Relaxed structures from a DFT study of these cases:
- an O vacancy with added 2 H near the interface of amorphous Al2O3 on amorphous InGaZn4O7
- an O vacancy near the interface of amorphous Al2O3 on amorphous InGaZn4O7

They can include metastable forms and reference structures, such as a clean host or a free molecule. Learned potentials proposed many of the starting structures, and made any amorphous part.

A periodic cell (Al52Ga11H2In11O154Zn44, charge +2), relaxed in r2SCAN:
274
Lattice="11 0 0 0 11 0 0 0 25.5228" pbc="T T T"
O 2.191 0.335 0.012
Al 3.634 1.364 0.065
Zn 3.589 4.399 0.072
Zn 0.563 1.333 0.23
O 5.54 3.901 0.185
O 8.573 7.762 0.188
Al 10.7 4.585 0.378
Zn 2.26 6.976 0.392
Zn 5.099 8.654 0.408
Ga 6.654 0.509 0.528
Zn 10.526 7.911 0.462
O 7.007 9.738 0.605
In 7.574 5.822 0.676
O 3.216 8.849 0.804
Zn 8.631 2.318 1.435
O 6.025 7.204 1.443
O 3 5.604 1.456
O 3.958 1.893 1.721
O 10.428 1.561 1.852
O 6.883 1.375 2.136
O 7.766 3.989 2.078
O 0.882 7.607 2.091
In 7.752 8.452 2.14
O 10.857 4.479 2.169
In 5.712 3.195 2.282
Zn 4.477 6.519 2.383
Zn 1.363 5.706 2.591
O 8.719 6.607 2.582
Zn 2.369 8.896 2.64
Zn 10.711 10.896 2.804
O 9.543 9.36 2.979
O 1.674 10.681 3.049
Ga 3.055 0.953 3.053
Zn 0.342 2.777 3.181
O 4.892 4.876 3.326
Zn 10.487 7.67 3.515
In 8.956 4.817 3.643
O 3.802 7.899 3.624
O 6.958 9.567 3.685
Zn 6.333 0.59 3.833
O 2.163 2.423 3.83
O 4.417 10.966 3.796
O 5.444 2.486 4.412
Zn 5.239 8.978 4.439
O 1.954 5.455 4.455
In 3.444 3.849 4.644
Ga 8.666 10.002 4.629
O 10.202 3.363 4.725
O 10.3 0.155 4.808
Zn 5.745 5.78 4.827
O 0.953 8.377 4.825
O 9.962 6.318 5.057
Zn 2.624 7.28 5.072
Zn 1.077 10.333 5.157
O 7.566 5.018 5.269
O 7.672 0.431 5.356
O 6.371 7.399 5.581
Zn 4.342 0.611 5.651
In 0.379 4.834 5.756
Zn 9.431 1.588 5.875
Ga 8.146 6.858 5.915
O 8.933 8.649 5.862
O 2.483 0.286 6.141
O 4.655 4.673 6.084
In 6.455 3.266 6.158
O 4.989 9.775 6.215
In 10.799 7.971 6.574
O 1.823 3.603 6.685
O 3.297 7.687 6.827
Zn 1.518 1.68 6.929
Zn 6.632 10.772 6.878
O 5.435 1.463 7.069
O 8.196 2.47 7.12
Zn 5.376 8.135 7.227
Zn 2.941 9.616 7.301
O 0.575 6.175 7.452
O 0.88 9.474 7.452
O 10.725 1.503 7.561
O 8.705 6.825 7.744
Zn 4.679 5.131 7.954
O 6.24 4.03 8.216
Zn 2.35 6.818 8.218
O 6.724 9.572 8.386
Zn 4.212 1.185 8.545
Zn 9.683 2.856 8.479
Ga 1.956 3.827 8.538
Zn 0.094 10.841 8.531
O 5.592 6.756 8.554
Zn 6.926 2.285 8.708
Zn 7.296 5.61 8.797
O 2.562 2.118 8.904
Zn 10.258 5.727 8.933
O 3.843 10.298 8.925
O 3.119 5.112 9.112
In 8.287 8.432 9.121
O 8.812 4.459 9.29
O 0.411 3.991 9.493
O 9.504 10.081 9.522
O 5.654 1.385 9.929
O 2.395 7.643 9.907
O 8.536 2.009 10.034
Zn 5.637 10.206 10.002
O 1.12 10.948 10.214
O 10.396 7.102 10.304
O 7.538 7.011 10.445
Zn 5.559 7.282 10.408
Ga 8.499 0.278 10.617
In 2.815 9.594 10.652
In 2.108 1.667 10.935
Ga 8.396 3.682 10.965
Ga 1.05 7.221 11.05
Zn 3.461 5.199 11.087
O 4.732 8.834 11.247
Zn 10.716 9.804 11.173
O 7.16 10.256 11.222
Ga 5.401 2.438 11.4
O 6.619 3.839 11.398
Zn 0.363 4.336 11.437
O 3.691 3.222 11.539
O 3.407 0.305 11.84
Zn 8.96 6.865 11.825
O 9.549 4.812 11.897
O 9.694 0.232 12.019
O 4.914 6.143 11.953
O 1.191 8.805 11.988
O 1.657 5.728 12.065
O 0.722 2.576 12.264
O 9.331 8.639 12.613
Zn 6.329 5.198 12.817
Ga 10.171 1.7 12.889
Zn 4.729 7.877 12.947
O 5.709 1.482 13.035
O 8.568 2.615 13.046
Zn 7.703 9.608 12.955
Al 4.151 0.572 13.391
Zn 3.433 3.745 13.519
O 7.929 6.185 13.583
Zn 10.975 8.748 13.578
Zn 8.999 4.596 13.784
Al 1.831 6.104 13.924
O 3.054 7.449 14.003
Ga 7.078 2.207 14.11
O 0.205 6.9 14.106
O 6.33 8.35 14.113
O 3.314 1.834 14.198
Zn 1.51 2.247 14.362
O 6.545 3.991 14.393
O 4.199 10.018 14.363
O 10.918 1.202 14.47
O 7.189 10.717 14.571
O 10.448 3.783 14.759
O 1.237 9.71 14.77
Al 7.539 7.27 14.939
Al 2.822 8.946 14.949
H 10.078 2.934 15.065
H 3.973 6.44 15.183
Al 5.789 9.786 15.247
Al 0.274 10.941 15.607
O 1.474 5.628 15.722
O 7.903 1.874 15.824
Al 10.849 6.897 15.836
O 9.062 7.769 15.806
Al 8.088 0.149 16.013
Al 6.191 4.598 16.036
O 4.16 5.863 15.952
O 9.639 10.351 16.001
O 1.834 3.157 16.124
Al 3.191 4.307 16.199
O 6.694 6.33 16.172
O 4.794 3.407 16.317
Al 0.324 4.286 16.283
O 5.348 0.197 16.558
O 3.101 8.354 16.592
O 10.124 5.579 16.725
O 6.45 8.927 16.692
O 0.912 0.542 17.029
O 0.296 8.237 16.995
Al 9.658 8.924 17.027
Al 4.805 1.81 17.147
O 7.603 4.085 17.06
O 10.728 3.082 17.387
Al 1.447 2.085 17.568
Al 7.805 2.373 17.589
Al 3.509 6.549 17.559
Al 8.697 5.305 17.695
O 7.691 0.099 17.773
Al 6.442 7.443 17.792
Al 1.842 8.676 17.847
O 3.241 1.559 17.893
O 3.024 4.808 17.911
Al 6.058 10.266 18.012
O 6.145 2.33 18.282
O 5.055 6.509 18.435
O 7.811 6.579 18.533
O 2.365 7.234 18.666
O 9.429 9.439 18.692
O 9.009 1.93 18.841
O 2.186 10.06 18.837
O 5.931 8.805 19.054
Al 3.28 0.401 19.236
O 1.349 2.87 19.174
Al 10.39 3.138 19.152
O 9.252 4.567 19.22
O 5.057 0.147 19.338
Al 9.001 0.184 19.258
Al 2.575 4.196 19.546
Al 5.77 3.129 19.797
O 4.007 3.148 20.117
O 6.501 4.718 20.086
O 1.143 5.296 20.095
Al 5.221 5.945 20.126
Al 9.971 8.535 20.104
Al 8.207 5.617 20.229
O 0.698 8.428 20.153
O 10.671 0.268 20.268
Al 1.985 6.979 20.38
Al 1.185 10.154 20.448
O 9.284 7.034 20.49
O 3.583 5.596 20.633
Al 5.021 8.666 20.588
O 7.777 10.915 20.551
O 2.451 0.421 20.809
Al 6.097 0.371 20.886
O 10.554 3.019 20.984
O 3.291 8.355 20.993
O 5.928 2.09 21.196
O 5.864 7.189 21.201
Al 0.616 4.341 21.459
Al 10.773 1.42 21.716
O 9.499 9.221 21.666
O 5.321 9.993 21.675
Al 4.243 2.661 21.884
O 2.25 3.759 22.069
O 8.407 5.555 22.075
O 1.841 6.645 22.167
Al 9.028 7.312 22.233
Al 8.403 10.519 22.251
O 0.932 10.103 22.373
Al 3.307 5.353 22.546
Al 2.365 0.331 22.603
O 9.25 1.146 22.552
O 3.98 1.154 22.776
O 4.744 4.117 22.822
Al 2.979 8.088 22.779
O 6.847 0.336 23.011
O 1.093 1.634 22.969
O 10.826 4.8 22.994
O 7.633 7.956 23.035
Al 5.98 7.244 23.119
O 4.22 6.85 23.168
O 10.452 7.512 23.286
O 7.572 3.392 23.416
Al 8.993 4.57 23.377
Al 10.617 9.333 23.413
Al 5.08 10.578 23.411
O 3.257 9.861 23.502
Al 7.909 1.674 23.579
Al 0.829 6.366 23.689
Al 1.668 3.278 23.814
O 8.967 9.967 23.921
Al 6.061 4.233 24.02
O 2.298 5.104 24.114
O 5.753 8.886 24.117
O 6.54 5.899 24.231
O 1.944 7.879 24.25
Al 7.709 8.905 24.585
O 3.065 2.751 24.761
Al 2.13 9.584 25.043
O 5.059 0.426 25.103
O 0.306 9.557 25.116
O 0.428 3.168 25.15
O 9.092 4.729 25.154
O 8.027 1.484 25.3
O 0.35 6.153 25.449

A periodic cell (Al52Ga11H2In11O154Zn44, charge +2), relaxed in r2SCAN:
274
Lattice="11 0 0 0 11 0 0 0 25.5228" pbc="T T T"
Al 3.629 1.336 0.048
Zn 3.561 4.356 0.069
Zn 0.562 1.307 0.222
O 5.513 3.86 0.194
O 8.576 7.75 0.191
Al 10.694 4.555 0.362
Zn 2.269 6.938 0.369
Zn 5.1 8.633 0.405
Ga 6.654 0.493 0.52
Zn 10.528 7.884 0.46
O 7.014 9.723 0.594
In 7.581 5.819 0.689
O 3.213 8.816 0.793
Zn 8.625 2.313 1.423
O 2.996 5.576 1.452
O 6.025 7.196 1.451
O 3.941 1.879 1.704
O 10.426 1.553 1.844
O 6.876 1.365 2.128
O 7.758 3.978 2.081
O 0.873 7.592 2.092
In 7.751 8.451 2.14
O 10.851 4.457 2.155
In 5.701 3.18 2.279
Zn 4.47 6.505 2.375
Zn 1.349 5.691 2.575
O 8.709 6.6 2.584
Zn 2.36 8.885 2.621
Zn 10.705 10.891 2.797
Ga 3.051 0.947 3.045
O 9.54 9.357 2.988
O 1.671 10.674 3.04
Zn 0.335 2.767 3.18
O 4.89 4.866 3.325
Zn 10.486 7.667 3.514
In 8.948 4.81 3.643
O 3.803 7.899 3.609
O 6.96 9.573 3.686
Zn 6.336 0.586 3.828
O 2.159 2.419 3.825
O 4.414 10.964 3.792
O 5.436 2.475 4.418
O 1.946 5.459 4.445
Zn 5.228 8.992 4.428
In 3.434 3.851 4.639
Ga 8.666 10.012 4.633
O 10.202 3.368 4.728
O 10.302 0.167 4.808
Zn 5.747 5.779 4.82
O 0.954 8.393 4.821
O 9.95 6.329 5.051
Zn 2.62 7.286 5.052
Zn 1.088 10.353 5.138
O 7.563 5.012 5.272
O 7.674 0.443 5.361
Zn 4.353 0.639 5.641
O 6.377 7.401 5.567
In 0.373 4.848 5.749
Zn 9.43 1.589 5.894
Ga 8.151 6.866 5.909
O 8.933 8.665 5.873
O 2.49 0.309 6.126
O 4.647 4.677 6.075
In 6.455 3.268 6.162
O 4.999 9.792 6.21
In 10.808 8.01 6.568
O 1.818 3.607 6.678
O 3.301 7.715 6.799
Zn 1.502 1.683 6.92
Zn 6.633 10.79 6.889
O 5.435 1.48 7.075
O 8.2 2.48 7.143
Zn 5.384 8.145 7.205
Zn 2.956 9.643 7.282
O 0.566 6.204 7.429
O 0.886 9.51 7.459
O 10.724 1.507 7.584
O 8.684 6.836 7.743
Zn 4.662 5.138 7.94
O 6.226 4.048 8.212
Zn 2.349 6.837 8.178
O 6.74 9.59 8.397
Zn 9.692 2.882 8.5
Ga 1.946 3.839 8.53
O 5.569 6.769 8.535
Zn 4.218 1.245 8.56
Zn 0.096 10.852 8.57
Zn 6.942 2.326 8.733
Zn 7.274 5.635 8.789
O 2.541 2.133 8.931
Zn 10.222 5.761 8.893
O 3.849 10.349 8.907
O 3.096 5.146 9.094
In 8.318 8.456 9.131
O 8.787 4.491 9.297
O 0.376 4.032 9.439
O 9.504 10.126 9.564
O 2.339 7.726 9.835
O 5.663 1.432 9.948
Zn 5.644 10.24 9.997
O 8.55 2.056 10.079
O 10.34 7.194 10.229
O 1.094 10.953 10.291
O 7.51 7.048 10.442
Zn 5.537 7.303 10.377
Ga 8.48 0.318 10.631
In 2.817 9.641 10.613
In 2.116 1.696 10.974
Ga 8.392 3.746 10.988
Ga 1.002 7.25 10.961
Zn 3.439 5.253 11.072
O 4.711 8.855 11.216
O 7.145 10.287 11.242
Zn 10.698 9.852 11.267
Ga 5.408 2.495 11.42
O 6.615 3.905 11.403
Zn 0.368 4.374 11.387
O 3.694 3.279 11.515
O 3.439 0.334 11.837
Zn 8.934 6.908 11.806
O 9.569 4.895 11.871
O 1.631 5.788 11.982
O 4.894 6.193 11.96
O 1.246 8.759 12.038
O 9.613 0.272 12.098
O 0.662 2.611 12.207
O 9.361 8.689 12.562
Zn 6.338 5.269 12.827
Ga 10.122 1.774 12.901
Zn 4.853 7.93 12.918
H 2.282 8.096 13.005
Zn 7.771 9.725 12.98
O 5.732 1.554 13.069
O 8.566 2.761 13.116
Al 4.162 0.666 13.396
Zn 3.314 3.871 13.466
O 7.956 6.24 13.594
Zn 10.931 8.711 13.632
Zn 9.151 4.745 13.79
O 2.829 7.681 13.765
Al 1.812 6.017 13.98
O 3.258 1.959 14.091
O 0.162 6.84 14.078
O 6.303 8.35 14.138
Ga 7.041 2.386 14.17
Zn 1.465 2.38 14.379
O 6.401 4.107 14.396
O 4.2 10.1 14.362
O 10.896 1.3 14.477
O 7.202 10.672 14.613
O 1.202 9.78 14.721
O 10.576 3.88 14.771
Al 7.55 7.31 14.971
Al 2.809 9.095 14.967
H 10.178 3.038 15.066
Al 5.784 9.774 15.279
Al 0.269 0.02 15.585
O 7.855 1.898 15.847
O 1.442 5.799 15.828
Al 10.864 6.91 15.847
O 9.1 7.841 15.767
Al 8.084 0.177 16.032
Al 6.017 4.712 16.046
O 4.294 5.55 16.032
O 9.66 10.421 16.012
O 1.892 3.222 16.152
O 6.781 6.367 16.227
O 4.914 3.136 16.316
Al 3.418 4.049 16.427
Al 0.396 4.387 16.355
O 3.125 8.372 16.505
O 5.352 0.105 16.597
O 10.074 5.611 16.727
O 6.445 8.877 16.705
O 0.975 0.587 16.984
O 0.326 8.273 16.968
Al 9.698 8.973 17.009
O 7.499 4.129 17.05
Al 4.889 1.67 17.279
O 10.799 3.137 17.4
Al 3.546 6.361 17.503
Al 1.467 2.111 17.592
Al 7.804 2.465 17.592
Al 8.619 5.335 17.663
O 7.705 0.011 17.778
Al 6.438 7.416 17.813
Al 1.902 8.615 17.803
O 3.263 1.552 17.929
O 3.083 4.649 18.049
Al 6.091 10.187 18.022
O 6.212 2.27 18.381
O 5.056 6.476 18.452
O 7.794 6.58 18.605
O 2.409 7.15 18.592
O 9.461 9.407 18.692
O 9.047 1.895 18.765
O 2.191 10.013 18.803
Al 10.384 3.132 19.146
O 5.945 8.765 19.084
Al 9.006 0.155 19.231
Al 3.273 0.35 19.234
O 1.34 2.788 19.242
O 9.193 4.521 19.169
O 5.064 0.123 19.312
Al 2.573 4.097 19.683
Al 5.795 3.092 19.859
O 6.494 4.684 20.119
O 1.122 5.267 20.069
Al 5.214 5.908 20.134
O 0.721 8.38 20.12
Al 9.99 8.467 20.082
O 4.031 3.061 20.203
Al 8.206 5.588 20.225
O 10.678 0.249 20.263
Al 1.995 6.932 20.332
Al 1.181 10.11 20.428
O 9.368 6.944 20.503
O 7.791 10.895 20.538
Al 5.023 8.617 20.598
O 3.582 5.538 20.655
O 2.467 0.343 20.807
Al 6.109 0.323 20.856
O 10.497 3.033 20.985
O 3.295 8.3 20.97
O 5.982 2.034 21.246
O 5.859 7.147 21.217
Al 0.548 4.374 21.456
O 9.486 9.167 21.632
Al 10.763 1.422 21.687
O 5.322 9.964 21.662
Al 4.331 2.581 21.936
O 2.176 3.777 22.037
O 8.364 5.538 22.076
O 1.823 6.616 22.145
Al 9.028 7.289 22.225
Al 8.42 10.487 22.235
O 0.937 10.041 22.365
O 9.25 1.123 22.539
Al 3.285 5.316 22.544
Al 2.359 0.279 22.593
O 3.982 1.093 22.795
Al 2.962 8.046 22.758
O 1.095 1.599 22.93
O 4.728 4.068 22.852
O 6.863 0.275 23.031
O 10.779 4.808 22.999
O 7.631 7.922 23.038
Al 5.974 7.206 23.126
O 4.208 6.812 23.169
O 10.441 7.489 23.296
O 7.554 3.361 23.427
Al 8.955 4.561 23.382
Al 10.629 9.298 23.417
Al 5.087 10.533 23.408
O 3.258 9.812 23.492
Al 7.908 1.64 23.571
Al 0.815 6.343 23.682
Al 1.652 3.243 23.78
O 8.986 9.935 23.903
Al 6.05 4.204 24.045
O 2.28 5.07 24.108
O 5.75 8.851 24.115
O 1.934 7.843 24.239
O 6.532 5.869 24.251
Al 7.716 8.886 24.573
O 3.046 2.715 24.735
Al 2.132 9.549 25.031
O 5.056 0.392 25.104
O 0.411 3.136 25.12
O 0.311 9.528 25.119
O 9.077 4.707 25.162
O 8.035 1.46 25.296
O 0.348 6.126 25.449
O 2.187 0.304 25.515

A periodic cell (Al52Ga11H2In11O154Zn44, charge +4), relaxed in HSE06:
274
Lattice="11 0 0 0 11 0 0 0 25.5228" pbc="T T T"
Al 3.644 1.363 0.014
Zn 3.567 4.378 0.048
Zn 0.577 1.353 0.189
O 5.525 3.903 0.17
O 8.582 7.766 0.176
Al 10.712 4.581 0.336
Zn 2.25 7.005 0.402
Zn 10.534 7.909 0.426
Zn 5.117 8.658 0.386
Ga 6.662 0.503 0.505
O 7.016 9.734 0.579
In 7.602 5.838 0.678
O 3.229 8.866 0.774
Zn 8.637 2.314 1.395
O 3.01 5.607 1.417
O 6.047 7.207 1.416
O 3.953 1.891 1.675
O 10.445 1.564 1.815
O 6.886 1.369 2.108
O 7.788 3.992 2.054
O 10.882 4.468 2.123
O 0.902 7.598 2.087
In 7.758 8.457 2.117
In 5.75 3.198 2.238
Zn 4.491 6.521 2.342
Zn 1.379 5.684 2.558
O 8.708 6.605 2.575
Zn 2.391 8.905 2.596
Zn 10.683 10.9 2.757
Ga 3.075 0.967 3.019
O 9.545 9.353 2.97
O 1.682 10.697 3.006
Zn 0.346 2.784 3.155
O 4.915 4.878 3.277
Zn 10.486 7.66 3.482
In 8.956 4.811 3.627
O 3.824 7.91 3.587
O 6.972 9.575 3.657
O 4.405 0.003 3.829
Zn 6.326 0.621 3.833
O 2.183 2.416 3.832
O 5.513 2.527 4.356
O 1.979 5.431 4.437
Zn 5.278 8.958 4.423
In 3.498 3.844 4.545
Ga 8.661 9.984 4.614
O 10.222 3.385 4.698
O 10.3 0.155 4.789
Zn 5.778 5.725 4.807
O 0.971 8.396 4.815
O 9.97 6.322 5.033
Zn 2.638 7.282 5.011
Zn 1.108 10.351 5.005
O 7.586 4.989 5.267
O 7.675 0.403 5.367
O 6.377 7.364 5.547
Zn 4.263 0.489 5.703
In 0.401 4.828 5.712
Zn 9.384 1.511 5.912
Ga 8.154 6.843 5.877
O 8.939 8.636 5.857
O 4.631 4.64 6.05
In 6.436 3.224 6.148
O 2.397 0.206 6.197
O 5.039 9.728 6.213
In 10.817 7.99 6.518
O 1.728 3.541 6.748
Zn 1.378 1.644 6.817
O 3.28 7.693 6.783
Zn 6.616 10.749 6.887
O 5.369 1.444 7.04
O 8.178 2.442 7.142
Zn 5.327 8.059 7.167
O 0.545 6.171 7.395
Zn 2.815 9.562 7.397
O 10.689 1.393 7.658
O 8.622 6.798 7.726
O 0.821 9.337 7.651
Zn 4.628 5.075 7.925
Zn 2.347 6.741 8.115
O 6.192 3.997 8.193
O 6.781 9.611 8.447
Zn 4.163 1.214 8.536
Zn 9.668 2.811 8.513
O 5.529 6.721 8.547
Ga 1.889 3.769 8.577
Zn 6.942 2.292 8.719
Zn 7.231 5.6 8.729
Zn 0.044 10.744 8.668
Zn 10.155 5.702 8.791
O 3.817 10.329 8.945
O 2.55 2.133 9.107
O 3.065 5.082 9.114
In 8.324 8.415 9.098
O 8.735 4.453 9.272
O 0.325 4.041 9.461
O 2.39 7.746 9.742
O 9.48 10.043 9.719
O 5.626 1.42 9.909
Zn 5.668 10.227 9.99
O 8.553 2.029 10.116
O 10.256 7.151 10.137
Zn 5.516 7.285 10.384
O 1.078 10.783 10.412
O 7.483 7.079 10.472
Ga 8.517 0.304 10.727
Ga 0.953 7.254 10.652
In 2.848 9.597 10.662
In 2.008 1.582 11.022
Ga 8.416 3.737 10.965
Zn 3.481 5.169 11.085
O 4.718 8.843 11.244
O 7.059 10.472 11.345
Ga 5.427 2.454 11.357
O 6.654 3.835 11.445
Zn 0.337 4.394 11.405
Zn 10.668 9.757 11.467
O 3.806 3.318 11.754
Zn 8.914 6.896 11.792
O 9.534 4.92 11.874
O 1.618 5.868 11.889
O 3.326 0.304 11.963
O 4.894 6.151 12.002
O 1.145 8.471 12.088
O 9.654 0.283 12.188
O 0.637 2.618 12.158
Zn 6.461 5.305 12.738
O 9.292 8.651 12.665
Ga 10.144 1.788 13.015
Zn 4.764 7.905 12.954
Zn 7.606 9.633 12.954
O 5.596 1.593 13.144
O 8.589 2.779 13.192
Al 1.556 7.118 13.201
Al 4.012 0.636 13.514
Zn 4.38 3.332 13.689
O 7.948 6.151 13.691
Zn 9.365 4.766 13.859
O 3.056 7.592 13.972
Ga 7.104 2.252 14.144
O 6.321 8.413 14.091
Zn 10.47 8.861 14.128
Zn 1.405 2.725 14.238
O 3.175 1.984 14.275
O 6.126 3.976 14.337
O 0.299 7.071 14.392
O 0.068 1.332 14.477
O 0.057 4.149 14.486
O 4.142 10.119 14.492
O 7.168 10.775 14.582
O 1.202 9.766 14.826
Al 7.452 7.29 14.984
Al 2.785 9.008 15.044
H 3.45 6.249 15.131
Al 5.777 9.851 15.273
Al 0.335 0.095 15.614
O 7.858 1.92 15.848
O 8.963 7.949 15.808
O 3.686 5.651 15.871
O 9.689 10.418 15.86
Al 8.103 0.206 15.995
Al 6.073 4.617 16.031
Al 10.749 6.889 16.042
O 6.424 6.364 16.096
Al 0.022 4.194 16.236
O 1.701 3.205 16.312
O 9.645 5.542 16.262
O 4.774 3.337 16.422
O 5.415 0.209 16.605
Al 3.181 4.071 16.616
O 2.994 8.282 16.629
O 6.345 8.896 16.666
O 0.998 5.71 16.779
O 7.451 4.176 16.999
O 0.805 0.58 17.145
O 0.17 8.285 17.101
Al 9.579 9.092 17.061
Al 4.988 1.762 17.326
O 10.049 3.192 17.276
Al 8.114 2.605 17.528
Al 3.418 6.532 17.547
Al 1.608 1.973 17.643
Al 8.583 5.334 17.63
H 1.071 5.795 17.746
O 7.814 10.882 17.712
Al 6.341 7.46 17.77
Al 1.753 8.662 17.934
O 3.327 1.551 17.958
Al 6.134 10.232 18.018
O 3.117 4.774 18.162
O 6.353 2.345 18.312
O 4.977 6.518 18.391
O 7.752 6.637 18.456
O 2.293 7.188 18.677
O 9.516 9.494 18.753
O 2.237 10.068 18.827
O 8.974 1.893 18.948
O 1.18 2.962 19.017
O 5.899 8.795 19.047
Al 10.297 3.155 19.134
O 9.176 4.63 19.166
O 5.159 0.198 19.317
Al 9.039 0.175 19.306
Al 3.38 0.332 19.287
Al 5.859 3.123 19.799
Al 2.562 4.174 19.774
O 6.486 4.753 20.051
O 1.089 5.346 20.078
Al 5.181 5.942 20.09
O 0.739 8.463 20.117
Al 10.013 8.55 20.121
O 4.061 3.1 20.164
Al 8.155 5.681 20.207
O 10.719 0.303 20.298
Al 1.997 6.99 20.405
O 9.254 7.076 20.457
Al 1.204 10.188 20.471
Al 5.038 8.645 20.597
O 7.814 10.852 20.564
O 3.571 5.592 20.666
O 2.501 0.418 20.805
Al 6.174 0.363 20.933
O 10.516 3.076 20.957
O 3.31 8.333 20.979
O 6.034 2.098 21.207
O 5.871 7.163 21.17
Al 0.51 4.439 21.452
O 5.318 9.995 21.646
Al 10.769 1.481 21.698
O 9.568 9.229 21.684
Al 4.398 2.615 21.9
O 2.165 3.831 21.935
O 8.399 5.581 22.039
O 1.834 6.665 22.164
Al 9.039 7.324 22.221
Al 8.449 10.512 22.262
O 0.984 10.093 22.376
O 9.262 1.16 22.543
Al 3.302 5.352 22.537
Al 2.392 0.337 22.604
O 4.027 1.135 22.762
O 4.738 4.103 22.825
Al 2.995 8.085 22.774
O 1.122 1.658 22.901
O 6.864 0.328 22.965
O 10.772 4.849 22.995
O 7.641 7.976 23.002
Al 5.997 7.234 23.104
O 4.234 6.839 23.151
O 10.457 7.514 23.279
O 7.561 3.406 23.405
Al 8.946 4.614 23.376
Al 10.645 9.331 23.401
Al 5.093 10.55 23.399
Al 7.908 1.687 23.548
O 3.286 9.849 23.481
Al 1.67 3.28 23.746
Al 0.832 6.372 23.685
O 8.989 9.968 23.92
Al 6.059 4.244 24.027
O 2.283 5.074 24.058
O 5.768 8.877 24.091
O 6.576 5.898 24.211
O 1.963 7.872 24.238
Al 7.724 8.904 24.568
O 3.064 2.742 24.698
Al 2.143 9.585 25.01
O 5.072 0.417 25.078
O 0.43 3.172 25.083
O 9.09 4.741 25.149
O 0.325 9.546 25.099
O 8.014 1.486 25.264
O 0.366 6.153 25.435
O 2.195 0.344 25.454
